Relaxed structures from a DFT study of the aqueous equilibrium [Si(C3H3O4)(OH)3(H2O)] ⇌ [Si(C3H2O4)(OH)3]⁻ + H2O + H⁺; ligand, in any protonation state: malonate

They can include metastable forms and fragments. Learned potentials proposed many of the starting structures.

A dissolved species (3 C, 6 H, 7 O and 1 Si atoms, singlet), relaxed in B3LYP-D4 in a continuum of water:
17
pbc="F F F"
Si 0.23 -1.76 -1.09
O 0.064 -0.181 -0.545
C -0.892 0.288 0.265
O -1.81 -0.4 0.662
C -0.697 1.742 0.617
C 0.506 1.952 1.51
O 1.106 1.063 2.082
O 0.819 3.241 1.625
H -0.57 2.333 -0.303
H -1.585 2.117 1.146
O -1.004 -1.942 -2.131
O 1.707 -1.877 -1.747
O 0.27 -2.819 0.138
H -1.119 -2.78 -2.605
H 1.924 -1.384 -2.552
H 1.572 3.345 2.239
H -0.52 -2.939 0.687

A dissolved species (3 C, 4 H, 6 O and 1 Si atoms, singlet), relaxed in B3LYP-D4 in a continuum of water:
14
pbc="F F F"
Si 0.66 0.851 0.807
O -0.876 1.04 0.207
C -1.564 0.214 -0.608
O -2.726 0.432 -0.851
C -0.791 -0.932 -1.225
C 0.335 -1.549 -0.421
O 1.009 -0.725 0.406
O 0.662 -2.706 -0.527
H -0.322 -0.524 -2.141
H -1.488 -1.717 -1.541
O 0.74 1.055 2.398
O 1.598 1.912 0.052
H 0.322 0.437 3.019
H 2.443 2.211 0.425

A dissolved species (3 C, 6 H, 7 O and 1 Si atoms, singlet), relaxed in B3LYP-D4 in a continuum of water:
17
pbc="F F F"
Si 0.502 -1.858 -0.733
O 0.993 -0.448 0.037
C 0.489 0.071 1.168
O 0.204 -0.608 2.13
C 0.29 1.562 1.084
C -0.849 1.904 0.146
O -1.541 1.089 -0.442
O -1.028 3.213 0.039
H 0.064 1.976 2.077
H 1.205 2.047 0.708
O -1.101 -1.684 -0.941
O 1.385 -1.973 -2.087
O 0.869 -3.216 0.069
H -1.448 -0.773 -0.829
H 1.321 -1.288 -2.77
H -1.776 3.401 -0.561
H 0.42 -3.416 0.904

A dissolved species (3 C, 6 H, 7 O and 1 Si atoms, singlet), relaxed in B3LYP-D4 in a continuum of water:
17
pbc="F F F"
Si 0.383 0.442 -1.95
O 0.008 0.493 -0.319
C -0.906 -0.253 0.311
O -1.63 -1.034 -0.272
C -0.939 -0.003 1.797
C 0.312 -0.5 2.488
O 1.158 -1.201 1.969
O 0.368 -0.101 3.757
H -1.803 -0.519 2.241
H -1.05 1.076 1.989
O 1.05 -1.023 -2.173
O -0.901 0.723 -2.906
O 1.398 1.701 -2.072
H 1.232 -1.347 -3.069
H -1.564 0.026 -3.033
H 1.719 1.988 -2.941
H 1.165 -0.471 4.185

A dissolved species (3 C, 6 H, 7 O and 1 Si atoms, singlet), relaxed in B3LYP-D4 in a continuum of water:
17
pbc="F F F"
Si -2.075 0.684 0.573
O -0.821 -0.392 0.26
C 0.456 -0.071 0.038
O 0.86 1.075 0.058
C 1.312 -1.289 -0.216
C 2.755 -0.929 -0.478
O 3.638 -1.002 0.355
O 2.961 -0.513 -1.727
H 0.886 -1.833 -1.073
H 1.248 -1.941 0.667
O -1.757 1.628 1.852
O -3.342 -0.202 1.056
O -2.271 1.461 -0.84
H 3.899 -0.267 -1.846
H -1.024 2.262 1.806
H -3.772 -0.816 0.443
H -2.952 2.145 -0.93

A dissolved species (3 C, 6 H, 7 O and 1 Si atoms, singlet), relaxed in B3LYP-D4 in a continuum of water:
17
pbc="F F F"
Si -0.247 0.96 -0.051
O -0.686 -0.456 0.774
C -0.113 -1.663 0.746
O -0.527 -2.551 1.462
C 1.018 -1.855 -0.235
C 1.967 -0.678 -0.359
O 3.159 -0.831 -0.57
O 1.435 0.52 -0.242
H 0.554 -1.993 -1.23
H 1.573 -2.768 0.004
O -0.538 0.97 -1.663
O 0.063 2.296 0.842
O -2.129 1.495 0.236
H 0.998 2.476 1.025
H -2.814 0.803 0.189
H -2.305 2.013 1.041
H -1.41 1.261 -1.969

A dissolved species with 12 outer waters (3 C, 30 H, 19 O and 1 Si atoms, singlet), relaxed in B3LYP-D4 in a continuum of water:
53
pbc="F F F"
Si -0.479 -0.173 -1.406
O -0.544 1.133 -0.329
C -1.348 1.248 0.724
O -2.139 0.378 1.044
C -1.186 2.553 1.46
C 0.107 2.624 2.248
O 0.822 1.642 2.442
O 0.348 3.82 2.715
H -1.213 3.389 0.745
H -2.016 2.681 2.169
O -1.928 -0.255 -2.123
O 0.677 0.197 -2.471
O -0.082 -1.518 -0.59
H -2.011 -0.638 -3.063
H 1.52 0.688 -2.206
H 1.205 3.888 3.284
H -0.779 -2.13 -0.195
O 2.897 1.482 4.405
H 2.16 1.406 3.765
H 3.696 1.236 3.881
O 2.409 -2.014 0.418
H 1.517 -1.91 0.008
H 2.964 -2.398 -0.278
O -2.151 -1.343 -4.464
H -1.215 -1.599 -4.634
H -2.639 -2.163 -4.214
O 2.961 0.616 0.823
H 2.194 0.959 1.321
H 2.781 -0.352 0.699
O 2.429 4.118 4.196
H 2.751 3.189 4.352
H 3.143 4.566 3.716
O 2.796 1.515 -1.721
H 3.605 1.251 -2.185
H 2.923 1.224 -0.779
O 4.978 0.872 2.671
H 4.319 0.735 1.945
H 5.381 0.002 2.814
O -3.785 -3.361 -3.475
H -3.942 -2.949 -2.596
H -3.379 -4.22 -3.28
O -3.87 -1.935 -1.074
H -4.413 -1.44 -0.417
H -3.236 -1.265 -1.417
O -1.916 -3.113 0.403
H -2.707 -2.797 -0.106
H -1.776 -4.03 0.123
O -4.941 -0.266 0.873
H -5.271 -0.68 1.685
H -4.04 0.039 1.097
O 0.615 -1.56 -4.675
H 1.033 -2.393 -4.409
H 0.773 -0.947 -3.923

A dissolved species with 12 outer waters (3 C, 32 H, 20 O and 1 Si atoms, singlet), relaxed in B3LYP-D4 in a continuum of water:
56
pbc="F F F"
Si -1.079 -0.316 -0.031
O -1.559 1.444 0.142
C -2.024 2.087 1.17
O -2.785 1.592 2.008
C -1.56 3.524 1.26
C -0.052 3.671 1.251
O 0.723 2.708 1.259
O 0.347 4.911 1.241
H -1.954 4.081 0.394
H -1.954 4.006 2.165
O -1.316 -0.148 -1.659
O 0.413 0.021 0.627
O -2.309 -0.866 0.944
H -1.004 -0.863 -2.272
H 0.522 0.964 0.877
H 1.385 5.014 1.168
H -2.774 -0.137 1.41
O -0.542 -2.084 -0.18
H -1.242 -2.756 -0.5
H 0.306 -2.291 -0.674
O -0.33 -1.932 -3.445
H 0.437 -2.256 -2.924
H -0.897 -2.709 -3.566
O 3.477 2.656 1.713
H 3.87 2.126 1.002
H 2.508 2.582 1.572
O -3.095 -4.917 1.31
H -2.703 -4.245 1.919
H -2.62 -5.757 1.497
O 1.775 2.6 -1.586
H 1.542 2.531 -0.644
H 0.917 2.476 -2.063
O 2.853 5.09 -1.756
H 3.721 5.012 -2.179
H 2.468 4.175 -1.775
O 2.912 -0.563 -0.345
H 2.042 -0.336 0.064
H 3.47 -0.851 0.393
O 2.849 5.259 0.962
H 2.938 5.269 -0.027
H 3.263 4.409 1.236
O -2.32 -3.766 -0.977
H -1.941 -4.432 -1.571
H -2.624 -4.267 -0.168
O -2.037 -2.857 2.817
H -1.092 -2.975 2.993
H -2.081 -2.135 2.144
O -0.634 2.217 -2.849
H -0.933 1.366 -2.444
H -0.528 2.023 -3.793
O 1.647 -2.583 -1.593
H 2.058 -3.45 -1.453
H 2.265 -1.909 -1.202
O -1.797 -7.355 1.739
H -0.836 -7.262 1.844
H -2.086 -7.795 2.554

A dissolved species (3 C, 5 H, 7 O and 1 Si atoms, charge -1, singlet), relaxed in B3LYP-D4 in a continuum of water:
16
pbc="F F F"
Si -0.354 -1.261 0.985
O 1.631 2.511 -1.849
C 1.298 1.452 -1.284
O 2.1 0.629 -0.739
C -0.215 1.1 -1.231
C -0.784 1.363 0.145
O -0.792 0.355 1.029
O -1.207 2.452 0.483
H -0.348 0.049 -1.52
H -0.752 1.739 -1.941
O 1.168 -1.402 0.486
O -0.555 -1.855 2.487
O -1.479 -1.941 0.023
H 1.576 -0.614 -0.031
H 0.133 -1.692 3.151
H -1.421 -2.884 -0.195

A dissolved species (3 C, 5 H, 7 O and 1 Si atoms, charge -1, singlet), relaxed in B3LYP-D4 in a continuum of water:
16
pbc="F F F"
Si 0.778 -1.278 0.609
O -2.374 0.158 -0.06
C -1.946 1.225 -0.601
O -2.64 2.025 -1.257
C -0.435 1.548 -0.426
C 0.412 0.687 -1.337
O 0.838 -0.495 -0.87
O 0.689 1.011 -2.475
H -0.157 1.399 0.626
H -0.262 2.594 -0.701
O 1.344 -2.787 0.379
O -0.74 -1.402 1.118
O 1.764 -0.38 1.55
H 2.298 -2.924 0.269
H -1.43 -0.778 0.686
H 1.86 -0.601 2.489

A dissolved species (3 C, 5 H, 7 O and 1 Si atoms, charge -1, singlet), relaxed in B3LYP-D4 in a continuum of water:
16
pbc="F F F"
Si -0.498 -1.035 0.322
O 1.236 -0.524 -0.176
C 1.693 0.671 -0.383
O 2.893 0.908 -0.53
C 0.667 1.79 -0.438
C -0.638 1.373 -1.073
O -1.127 0.198 -0.717
O -1.241 2.085 -1.861
H 1.076 2.668 -0.947
H 0.444 2.072 0.608
O -2.115 -1.489 0.663
O -0.105 -2.539 -0.283
O -0.082 -0.546 1.866
H 0.813 -2.627 -0.578
H -0.816 -0.63 2.491
H -2.2 -2.376 1.038

A dissolved species (3 C, 5 H, 7 O and 1 Si atoms, charge -1, singlet), relaxed in B3LYP-D4 in a continuum of water:
16
pbc="F F F"
Si -0.15 -1.607 0.895
O 1.732 1.172 -0.171
C 1.127 1.745 -1.127
O 1.668 2.471 -1.988
C -0.408 1.558 -1.26
C -0.969 0.745 -0.134
O -0.771 -0.582 -0.281
O -1.506 1.203 0.856
H -0.601 1.058 -2.221
H -0.876 2.551 -1.276
O 1.185 -0.86 1.426
O 0.073 -3.049 0.181
O -1.202 -1.956 2.083
H 1.452 -0.069 0.866
H 0.698 -3.124 -0.556
H -1.452 -1.258 2.708

A dissolved species with 12 outer waters (3 C, 29 H, 19 O and 1 Si atoms, charge -1, singlet), relaxed in B3LYP-D4 in a continuum of water:
52
pbc="F F F"
Si 0.164 0.211 -0.352
O 1.984 0.515 -0.64
C 2.618 1.636 -0.666
O 3.854 1.694 -0.616
C 1.788 2.901 -0.751
C 0.492 2.729 -1.504
O -0.158 1.598 -1.339
O 0.03 3.61 -2.218
H 2.372 3.726 -1.175
H 1.521 3.177 0.286
O -1.546 0.028 -0.255
O 0.4 -1.28 -1.058
O 0.48 0.436 1.259
H 1.336 -1.584 -1.192
H -0.271 0.344 1.906
H -1.885 -0.705 0.305
O 2.867 -2.381 -1.348
H 2.801 -3.256 -0.937
H 3.525 -1.891 -0.801
O -2.859 0.322 -2.628
H -3.756 -0.038 -2.554
H -2.444 0.175 -1.739
O -2.805 2.518 2.949
H -3.692 2.532 3.339
H -2.951 2.546 1.97
O -2.438 -1.952 1.494
H -3.3 -2.368 1.346
H -1.753 -2.615 1.204
O -3.074 2.244 0.274
H -2.514 1.445 0.116
H -3.024 2.738 -0.572
O 2.641 -0.992 2.254
H 1.905 -0.441 1.899
H 3.352 -0.933 1.579
O -1.446 0.109 3.101
H -1.956 -0.596 2.65
H -2.009 0.919 3.078
O 1.666 -3.53 2.272
H 2.379 -4.111 1.969
H 2.056 -2.615 2.26
O -0.443 -3.452 0.501
H -0.173 -2.738 -0.119
H 0.31 -3.513 1.139
O -2.799 3.144 -2.417
H -1.838 3.333 -2.436
H -2.856 2.179 -2.602
O -0.949 -1.596 -3.527
H -1.679 -0.959 -3.381
H -0.448 -1.551 -2.685
O 4.567 -0.836 0.199
H 5.522 -0.963 0.299
H 4.44 0.088 -0.133

A dissolved species with 12 outer waters (3 C, 29 H, 19 O and 1 Si atoms, charge -1, singlet), relaxed in B3LYP-D4 in a continuum of water:
52
pbc="F F F"
Si -1.258 -1.126 1.266
O 0.519 1.796 0.448
C -0.056 2.292 -0.563
O 0.531 2.895 -1.495
C -1.59 2.191 -0.666
C -2.159 1.307 0.403
O -1.914 0.011 0.204
O -2.759 1.714 1.386
H -1.84 1.784 -1.657
H -2.007 3.204 -0.587
O -0.074 -0.291 2.026
O -0.764 -2.352 0.346
O -2.328 -1.72 2.319
H 0.227 0.511 1.519
H -0.21 -2.171 -0.497
H -2.726 -1.068 2.963
O -0.581 0.681 4.602
H -0.241 0.062 5.267
H -0.299 0.306 3.738
O -1.018 -5.813 -2.18
H -1.305 -5.522 -1.277
H -0.849 -6.763 -2.098
O 2.869 -0.499 -1.477
H 2.994 -0.135 -0.575
H 2.844 0.318 -2.032
O -1.819 -4.88 0.267
H -1.425 -5.376 1.001
H -1.438 -3.972 0.342
O -2.938 4.49 1.887
H -3.359 4.558 2.756
H -2.887 3.527 1.713
O 1.156 -4.333 -2.917
H 1.94 -4.722 -2.503
H 0.403 -4.916 -2.64
O -0.784 3.682 -3.772
H -0.317 3.399 -2.948
H -0.08 3.782 -4.429
O 3.119 1.167 0.784
H 3.227 1.007 1.733
H 2.185 1.486 0.666
O -3.218 0.278 3.861
H -2.345 0.482 4.275
H -3.263 0.891 3.102
O 2.848 1.994 -2.711
H 3.584 2.315 -2.142
H 2.04 2.339 -2.266
O 4.744 2.741 -0.775
H 4.248 2.187 -0.125
H 5.6 2.299 -0.881
O 0.557 -1.895 -1.796
H 1.399 -1.388 -1.658
H 0.818 -2.755 -2.208
